Relaxed surfaces of CoNi2 (P-3m1)

Miller indices refer to the conventional cell with roughly a = 2.5 Å, c = 6.0 Å. A slab's termination, or an adsorbate's site, needn't be the most stable one. Unless it was free, the lattice is the bulk crystal's, which may come from another functional.

A (01-11) slab (5 Co and 10 Ni atoms, net moment 16.8 μB), relaxed in r2SCAN:
15
Lattice="2.4547 0 0 -1.2273 6.442 0 0 0 22.0507" pbc="T T F"
Ni 1.227 2.141 7.04
Ni 0 4.295 7.047
Co 1.227 6.432 7.06
Co 1.227 0.713 8.998
Ni 0 2.846 9.022
Ni 1.227 5.008 9.02
Co 0 1.403 11.025
Ni 1.227 3.544 11.029
Ni 0 5.704 11.021
Ni 0 4.241 13.031
Ni 1.227 6.402 13.029
Co 1.227 2.093 13.052
Ni 1.227 0.665 15.011
Co 0 2.816 14.99
Ni 1.227 4.953 15.004

A (01-11) slab with H2O added as an adsorbate (15 Co, 2 H, 30 Ni and 1 O atoms, net moment 50.1 μB), relaxed in r2SCAN with the first 27 atoms held:
48
Lattice="7.3641 0 0 -3.682 6.442 0 0 0 22.0507" pbc="T T F"
Ni 1.227 2.141 5.79
Ni 3.682 2.141 5.79
Ni 6.137 2.141 5.79
Ni -2.455 4.295 5.797
Ni 0 4.295 5.797
Ni 2.455 4.295 5.797
Co -1.227 6.432 5.81
Co 1.227 6.432 5.81
Co 3.682 6.432 5.81
Co 1.227 0.713 7.748
Co 3.682 0.713 7.748
Co 6.137 0.713 7.748
Ni 0 2.846 7.772
Ni 2.455 2.846 7.772
Ni 4.909 2.846 7.772
Ni -1.227 5.008 7.77
Ni 1.227 5.008 7.77
Ni 3.682 5.008 7.77
Co 0 1.403 9.775
Co 2.455 1.403 9.775
Co 4.909 1.403 9.775
Ni -1.227 3.544 9.779
Ni 1.227 3.544 9.779
Ni 3.682 3.544 9.779
Ni -2.455 5.704 9.771
Ni 0 5.704 9.771
Ni 2.455 5.704 9.771
Co 1.227 2.09 11.811
Co 3.685 2.088 11.798
Co 6.134 2.088 11.798
Ni 0 4.239 11.775
Ni 2.455 4.239 11.775
Ni 4.909 4.242 11.777
Ni -1.24 6.411 11.808
Ni 1.227 6.396 11.762
Ni 3.695 6.411 11.808
Co -0.008 2.817 13.732
Co 2.463 2.817 13.732
Co 4.909 2.808 13.743
Ni -1.217 4.925 13.737
Ni 3.671 4.925 13.737
Ni 1.227 4.95 13.748
Ni 3.7 0.662 13.752
Ni 6.119 0.662 13.752
Ni 1.227 0.64 13.907
O 1.227 0.576 16.03
H 0.457 0.018 16.213
H 1.997 0.018 16.213

A (01-11) slab with NH3 added as an adsorbate (15 Co, 3 H, 1 N and 30 Ni atoms, net moment 50 μB), relaxed in r2SCAN with the first 27 atoms held:
49
Lattice="7.3641 0 0 -3.682 6.442 0 0 0 22.0507" pbc="T T F"
Ni 1.227 2.141 5.79
Ni 3.682 2.141 5.79
Ni 6.137 2.141 5.79
Ni -2.455 4.295 5.797
Ni 0 4.295 5.797
Ni 2.455 4.295 5.797
Co -1.227 6.432 5.81
Co 1.227 6.432 5.81
Co 3.682 6.432 5.81
Co 1.227 0.713 7.748
Co 3.682 0.713 7.748
Co 6.137 0.713 7.748
Ni 0 2.846 7.772
Ni 2.455 2.846 7.772
Ni 4.909 2.846 7.772
Ni -1.227 5.008 7.77
Ni 1.227 5.008 7.77
Ni 3.682 5.008 7.77
Co 0 1.403 9.775
Co 2.455 1.403 9.775
Co 4.909 1.403 9.775
Ni -1.227 3.544 9.779
Ni 1.227 3.544 9.779
Ni 3.682 3.544 9.779
Ni -2.455 5.704 9.771
Ni 0 5.704 9.771
Ni 2.455 5.704 9.771
Co 1.227 2.086 11.806
Co 3.686 2.085 11.795
Co 6.133 2.085 11.795
Ni -0.001 4.242 11.774
Ni 2.456 4.242 11.774
Ni 4.909 4.243 11.777
Ni -3.665 6.414 11.816
Ni -1.245 6.414 11.816
Ni 1.227 6.396 11.764
Co -0.008 2.816 13.722
Co 2.464 2.816 13.719
Co 4.91 2.807 13.744
Ni -1.216 4.921 13.736
Ni 1.228 4.947 13.746
Ni 3.671 4.921 13.738
Ni 3.702 0.665 13.755
Ni 6.117 0.665 13.753
Ni 1.228 0.639 13.965
N 1.229 0.624 15.992
H 0.313 0.353 16.334
H -1.771 6.392 16.325
H 1.462 1.534 16.378

A (01-11) slab with NH3 added as an adsorbate (15 Co, 3 H, 1 N and 30 Ni atoms, net moment 49.9 μB), relaxed in r2SCAN with the first 27 atoms held:
49
Lattice="7.3641 0 0 -3.682 6.442 0 0 0 22.0507" pbc="T T F"
Ni 1.227 2.141 5.79
Ni 3.682 2.141 5.79
Ni 6.137 2.141 5.79
Ni -2.455 4.295 5.797
Ni 0 4.295 5.797
Ni 2.455 4.295 5.797
Co -1.227 6.432 5.81
Co 1.227 6.432 5.81
Co 3.682 6.432 5.81
Co 1.227 0.713 7.748
Co 3.682 0.713 7.748
Co 6.137 0.713 7.748
Ni 0 2.846 7.772
Ni 2.455 2.846 7.772
Ni 4.909 2.846 7.772
Ni -1.227 5.008 7.77
Ni 1.227 5.008 7.77
Ni 3.682 5.008 7.77
Co 0 1.403 9.775
Co 2.455 1.403 9.775
Co 4.909 1.403 9.775
Ni -1.227 3.544 9.779
Ni 1.227 3.544 9.779
Ni 3.682 3.544 9.779
Ni -2.455 5.704 9.771
Ni 0 5.704 9.771
Ni 2.455 5.704 9.771
Co 1.21 2.103 11.83
Co 3.682 2.089 11.787
Co 6.154 2.103 11.83
Ni 0 4.223 11.804
Ni 2.453 4.243 11.777
Ni 4.911 4.243 11.776
Ni -1.223 6.404 11.769
Ni 1.223 6.404 11.769
Ni 3.682 6.405 11.776
Ni 1.234 0.647 13.747
Ni 6.128 0.646 13.747
Co 2.469 2.817 13.722
Co 4.89 2.817 13.719
Ni -1.24 4.968 13.74
Ni 1.238 4.967 13.741
Ni 3.681 0.672 13.766
Ni 3.682 4.951 13.755
Co -0.003 2.829 13.894
N -0.027 2.726 16
H 0.777 2.213 16.346
H -0.866 2.263 16.333
H -0.002 3.666 16.383
